Relaxed structures: Fm-3m K2PtCl6(100) on P2/c ZnWO4(010)

1 cell of K2PtCl6(100) on 2 of ZnWO4(010), with [01-1] along [101]; the film is strained by +1.6% and −3.5% in the plane and +1.3% along its normal. The learned potential PET-MAD placed the film on the substrate, for up to three pairs of terminations. DFT then relaxed up to 6 Å on each side of the interface, with the rest of the substrate held and the rest of the film rigid, and the same atoms of each slab alone.

The interface (24 Cl, 8 K, 64 O, 4 Pt, 16 W and 16 Zn atoms), relaxed in r2SCAN+rVV10:
132
Lattice="-4.6198 4.9081 0 -4.7022 -4.9081 0 0 0 56" pbc="T T F"
O -5.881 -2.124 6.6
O -8.133 -0.32 6.601
O -3.472 -0.32 6.601
O -5.84 2.785 6.6
Zn -4.698 -3.673 7.136
Zn -4.657 1.235 7.136
W -7.008 -1.222 7.646
W -2.347 -1.222 7.646
O -3.389 -2.722 8.173
O -5.961 0.275 8.173
O -1.3 0.275 8.173
O -3.348 2.187 8.173
O -8.012 -0.292 9.35
O -3.351 -0.292 9.35
O -5.997 -2.158 9.352
O -5.956 2.75 9.352
W -6.982 1.228 9.822
W -2.321 1.228 9.822
Zn -4.673 -1.226 10.566
Zn -4.631 3.682 10.566
O -3.556 -2.929 10.918
O -5.792 0.475 10.919
O -1.131 0.474 10.919
O -3.515 1.979 10.918
O -5.811 -1.978 12.295
O -8.192 -0.476 12.295
O -3.531 -0.476 12.295
O -5.77 2.93 12.295
Zn -4.692 -3.681 12.614
Zn -4.651 1.227 12.614
W -7.002 -1.227 13.406
W -2.341 -1.227 13.406
O -3.368 -2.77 13.846
O -5.975 0.316 13.846
O -1.314 0.316 13.846
O -3.327 2.138 13.846
O -5.995 -2.138 15.045
O -8.008 -0.316 15.045
O -3.347 -0.316 15.045
O -5.954 2.77 15.045
W -6.981 1.227 15.486
W -2.32 1.227 15.486
Zn -4.671 -1.227 16.277
Zn -4.63 3.681 16.277
O -3.552 -2.93 16.597
O -5.791 0.476 16.597
O -1.13 0.476 16.597
O -3.511 1.978 16.597
O -5.811 -1.978 17.984
O -8.192 -0.476 17.984
O -3.531 -0.476 17.984
O -5.77 2.93 17.984
Zn -4.692 -3.681 18.303
Zn -4.651 1.227 18.303
W -7.002 -1.227 19.095
W -2.341 -1.227 19.095
O -3.368 -2.77 19.535
O -5.975 0.316 19.535
O -1.314 0.316 19.535
O -3.327 2.138 19.535
O -5.995 -2.138 20.734
O -8.008 -0.316 20.734
O -3.347 -0.316 20.734
O -5.954 2.77 20.734
W -6.981 1.227 21.174
W -2.32 1.227 21.174
Zn -4.671 -1.227 21.966
Zn -4.63 3.681 21.966
O -3.552 -2.93 22.285
O -5.791 0.476 22.285
O -1.13 0.476 22.285
O -3.511 1.978 22.285
O -5.803 -1.998 23.671
O -8.177 -0.493 23.685
O -3.54 -0.457 23.669
O -5.783 2.946 23.663
Zn -4.686 -3.699 24.008
Zn -4.65 1.247 24.012
W -6.983 -1.249 24.783
W -2.355 -1.213 24.769
O -3.367 -2.754 25.212
O -5.961 0.294 25.216
O -1.319 0.306 25.244
O -3.313 2.142 25.253
O -8.003 -0.29 26.416
O -5.92 2.741 26.366
O -5.96 -2.178 26.451
O -3.361 -0.302 26.46
W -6.96 1.235 26.871
W -2.296 1.204 26.955
Zn -4.611 3.641 27.425
Zn -4.683 -1.23 27.629
O -3.445 -2.819 27.976
O -1.154 0.308 27.998
O -5.83 0.43 27.969
O -3.439 2.098 27.99
Cl -5.667 -1.839 29.937
K -7.833 0.732 30.325
Cl -3.076 -1.675 32.111
Cl -5.295 0.716 32.142
Pt -5.395 -1.605 32.267
Cl -5.479 -3.926 32.46
Cl -7.713 -1.523 32.475
Cl -5.236 -1.465 34.567
K -3.061 0.936 34.706
K -7.696 0.888 34.756
Cl -5.428 3.315 34.853
Cl -3.096 -1.651 37.18
Cl -7.777 -1.524 37.174
Cl -0.827 0.746 37.182
Cl -5.343 0.995 37.175
Pt -5.395 3.324 37.178
Cl -5.393 3.323 39.506
K -7.749 0.871 39.616
K -3.088 0.869 39.636
Cl -5.439 -1.581 39.746
Cl -5.384 -3.913 42.07
Cl -7.757 -1.651 42.075
Pt -5.437 -1.584 42.073
Cl -3.116 -1.524 42.07
Cl -5.488 0.746 42.077
Cl -5.434 -1.588 44.405
K -3.091 0.867 44.47
K -7.754 0.865 44.576
Cl -5.397 3.327 44.696
Cl -5.39 -4.167 46.993
Cl -7.767 -1.65 46.993
Cl -3.105 -1.533 46.999
Cl -5.478 0.991 46.973
Pt -5.395 3.321 47.021
K -3.092 0.866 48.937
Cl -5.396 3.313 49.377

The strained slab of Fm-3m K2PtCl6(100) alone (24 Cl, 8 K and 4 Pt atoms), relaxed in r2SCAN+rVV10:
36
Lattice="-4.6198 4.9081 0 -4.7022 -4.9081 0 0 0 33.6" pbc="T T F"
Cl -5.442 -1.588 7.07
K -7.754 0.871 7.503
Cl -3.114 -1.66 9.449
Pt -5.439 -1.581 9.413
Cl -5.339 0.745 9.445
Cl -5.539 -3.907 9.457
Cl -7.764 -1.503 9.455
Cl -5.437 -1.576 11.739
K -7.752 0.875 11.938
K -3.092 0.876 11.857
Cl -5.402 3.332 12.027
Cl -7.781 -1.519 14.35
Cl -3.1 -1.646 14.355
Cl -0.831 0.751 14.357
Cl -5.347 1 14.35
Pt -5.399 3.33 14.353
Cl -5.397 3.328 16.681
K -7.753 0.876 16.792
K -3.092 0.874 16.812
Cl -5.443 -1.575 16.921
Cl -5.388 -3.908 19.245
Pt -5.441 -1.579 19.249
Cl -3.12 -1.519 19.245
Cl -7.761 -1.646 19.251
Cl -5.492 0.751 19.252
Cl -5.438 -1.583 21.581
K -3.095 0.872 21.645
K -7.758 0.87 21.751
Cl -5.402 3.332 21.871
Cl -5.482 0.997 24.148
Cl -5.394 -4.162 24.168
Cl -7.771 -1.645 24.169
Cl -3.109 -1.528 24.174
Pt -5.399 3.326 24.197
K -3.096 0.872 26.112
Cl -5.4 3.318 26.552
